Relaxed structures: In0.1875Al0.125Ga0.6875As0.375P0.625/In0.0625Al0.0625Ga0.875As0.8125P0.1875 on GaAs(001)

Each layer is strained to the substrate's lattice, and an alloy is one quasirandom cell.

Bulk In0.0625Al0.0625Ga0.875As0.8125P0.1875, strained in its (001) plane (1 Al, 13 As, 14 Ga, 1 In and 3 P atoms), relaxed in r2SCAN+rVV10:
32
Lattice="7.9917 0 0 0 7.9917 0 0 0 11.2546" pbc="T T T"
Ga 0.035 4.014 0.702
Ga 3.963 4.015 0.701
Ga 4.004 7.98 0.665
Ga 7.984 7.98 0.665
P 1.998 4.088 2.022
As 1.998 7.901 2.03
As 5.994 0.002 2.112
As 5.995 3.995 2.11
In 2 2.041 3.48
Ga 5.994 2.002 3.547
Ga 1.997 5.946 3.472
Ga 5.993 5.99 3.539
As 0.024 5.985 4.935
As 3.969 5.987 4.934
As 4.063 1.998 5.024
As 7.928 2.001 5.021
Ga 0.034 4.011 6.391
Ga 3.961 4.012 6.387
Ga 0.04 7.973 6.384
Al 3.951 7.972 6.383
P 1.998 3.997 7.742
P 1.996 7.99 7.744
As 5.994 4.009 7.757
As 5.992 7.978 7.755
Ga 1.996 2 9.078
Ga 1.997 5.992 9.077
Ga 5.995 2.004 9.154
Ga 5.996 5.988 9.153
As 0.021 2.009 10.539
As 3.976 2.009 10.538
As 0.008 5.987 10.516
As 3.989 5.988 10.514

A superlattice of the two layers (5 Al, 27 As, 36 Ga, 7 In and 21 P atoms), relaxed in r2SCAN:
96
Lattice="7.9917 0 0 0 7.9917 0 0 0 33.5591" pbc="T T T"
In 4.003 4.04 0.801
Ga 7.979 4.019 0.834
In 3.993 7.943 0.785
Al 7.991 7.964 0.827
P 1.912 4.009 2.242
P 6.076 4.031 2.235
P 1.912 7.975 2.242
P 6.076 7.953 2.217
Al 2.013 1.997 3.528
Ga 5.988 1.995 3.475
Ga 1.966 5.99 3.585
Ga 6.023 5.995 3.572
P 4.034 1.998 4.824
As 7.962 1.996 4.885
P 4.01 5.993 4.872
P 7.975 5.994 4.921
Ga 4.06 0.014 6.186
Ga 4.06 3.982 6.186
Ga 7.926 4.031 6.239
Ga 7.926 7.956 6.241
As 1.998 0.07 7.527
As 1.998 3.927 7.526
P 5.992 4.011 7.609
P 5.993 7.976 7.61
Ga 6.023 1.999 8.92
Ga 1.953 1.999 8.985
Ga 5.982 5.993 8.973
In 2.003 5.994 9.065
As 4.004 1.998 10.277
P 4.12 5.997 10.38
As 7.968 1.993 10.456
As 7.87 5.999 10.554
Al 7.964 0.021 11.947
In 4.021 4.012 11.887
Ga 7.963 3.976 11.934
In 4.03 7.978 11.895
P 1.915 4.004 13.309
P 1.918 7.987 13.313
P 6.08 0.021 13.376
P 6.076 3.978 13.354
Al 2.019 2.001 14.611
Ga 1.961 5.993 14.643
Ga 6.03 5.983 14.642
Ga 5.982 2.01 14.679
P 4.007 5.988 15.914
As 0.024 2.009 16.035
P 3.983 2.013 15.97
P 7.98 5.987 15.993
Ga 3.975 4.031 17.296
Ga 7.976 7.933 17.338
Ga 4.013 7.97 17.255
Ga 0.028 4.061 17.374
P 2.02 4.102 18.644
As 2.02 7.887 18.65
As 5.974 7.981 18.749
As 5.979 4.008 18.75
In 2.008 2.041 20.089
Ga 2.015 5.947 20.108
Ga 5.988 2.001 20.167
Ga 5.979 5.991 20.182
As 4.061 1.998 21.648
As 7.932 2.002 21.633
As 0.027 5.985 21.556
As 3.969 5.988 21.581
Ga 0.035 4.009 23.012
Ga 3.961 4.007 23.015
Ga 0.042 7.975 23.006
Al 3.953 7.977 23.012
P 1.999 0 24.365
P 2 3.995 24.364
As 5.992 4.007 24.381
As 5.991 7.979 24.381
Ga 2.001 1.999 25.698
Ga 2.002 5.993 25.696
Ga 5.991 2.004 25.782
Ga 5.991 5.987 25.779
As 0.024 2.009 27.143
As 0.012 5.987 27.123
As 3.972 2.008 27.176
As 3.986 5.988 27.154
Ga 7.989 7.982 28.517
Ga 0.039 4.012 28.553
Ga 3.96 4.013 28.604
Ga 4.002 7.981 28.569
P 1.972 4.08 29.907
As 1.97 7.906 29.917
As 6.027 0.004 29.98
As 6.026 3.992 29.976
In 1.946 2.041 31.385
Ga 6.05 2.001 31.417
Ga 1.939 5.943 31.351
Ga 6.048 5.989 31.399
As 3.978 5.983 32.67
As 4.083 2.003 32.802
As 0.013 5.987 32.898
As 7.913 1.998 33.007
